Relaxed crystal structures

FeCl3 (R-3), relaxed in r2SCAN+U:
{"group": "R-3", "cell": {"a": 6.133, "c": 18.204}, "sites": [["Fe", "6c", 0, 0, 0.3334], ["Cl", "18f", 0.6398, 0.0002, 0.0752]]}

CuFeCl4 (P-42c), relaxed in r2SCAN+U:
{"group": "P-42c", "cell": {"a": 5.413, "c": 10.196}, "sites": [["Cu", "2e", 0, 0, 0], ["Fe", "2b", 0.5, 0, 0.25], ["Cl", "8n", 0.2601, 0.2381, 0.1248]]}

FeBrCl2 (C2/m), relaxed in r2SCAN+U:
{"group": "C2/m", "cell": {"a": 6.164, "b": 11.038, "c": 6.416, "beta": 106.98}, "sites": [["Fe", "4g", 0, 0.1695, 0], ["Br", "4i", 0.2196, 0, 0.2413], ["Cl", "8j", 0.2494, 0.3173, 0.2229]]}

CoFeCl6 (R3), relaxed in r2SCAN+U:
{"group": "R3", "cell": {"a": 5.968, "c": 17.945}, "sites": [["Fe", "3a", 0, 0, 0.3333], ["Co", "3a", 0, 0, 0.6664], ["Cl", "9b", 0.65, 0.0169, 0.0729], ["Cl", "9b", 0.3674, 0.0161, 0.9265]]}

FeGaCl6 (P2/c), relaxed in r2SCAN+U:
{"group": "P2/c", "cell": {"a": 5.997, "b": 13.391, "c": 6.077, "beta": 90.48}, "sites": [["Fe", "2e", 0, 0.0661, 0.25], ["Ga", "2e", 0, 0.319, 0.25], ["Cl", "4g", 0.2296, 0.0558, 0.9321], ["Cl", "4g", 0.2219, 0.1983, 0.4092], ["Cl", "4g", 0.199, 0.3915, 0.0131]]}

FeCl3 (C2/m), relaxed in r2SCAN+U:
{"group": "C2/m", "cell": {"a": 12.366, "b": 6.966, "c": 7.157, "beta": 125.51}, "sites": [["Fe", "4i", 0.1526, 0, 0.082], ["Cl", "4g", 0, 0.239, 0], ["Cl", "4i", 0.3159, 0, 0.4363], ["Cl", "4i", 0.1966, 0, 0.8316]]}

AgFe2Cl8 (C2/m), relaxed in r2SCAN+U:
{"group": "C2/m", "cell": {"a": 6.133, "b": 17.694, "c": 6.322, "beta": 108.14}, "sites": [["Ag", "2a", 0, 0, 0], ["Fe", "4g", 0, 0.1993, 0], ["Cl", "8j", 0.2153, 0.1014, 0.2341], ["Cl", "8j", 0.2517, 0.2926, 0.2264]]}

FePdCl6 (C2), relaxed in r2SCAN+U:
{"group": "C2", "cell": {"a": 6.247, "b": 10.467, "c": 6.454, "beta": 110.17}, "sites": [["Pd", "2a", 0, 0.1662, 0], ["Fe", "2a", 0, 0.826, 0], ["Cl", "4c", 0.2136, 0.0026, 0.2227], ["Cl", "4c", 0.2478, 0.3226, 0.2159], ["Cl", "4c", 0.7449, 0.1809, 0.2391]]}

CuFeCl6 (P2/m), relaxed in r2SCAN+U:
{"group": "P2/m", "cell": {"a": 6.076, "b": 10.505, "c": 6.273, "beta": 107.9}, "sites": [["Cu", "2i", 0, 0.1644, 0], ["Fe", "2j", 0.5, 0.3309, 0], ["Cl", "2m", 0.2118, 0, 0.2197], ["Cl", "2n", 0.7058, 0.5, 0.2359], ["Cl", "4o", 0.2474, 0.3167, 0.2245], ["Cl", "4o", 0.7555, 0.1768, 0.2257]]}
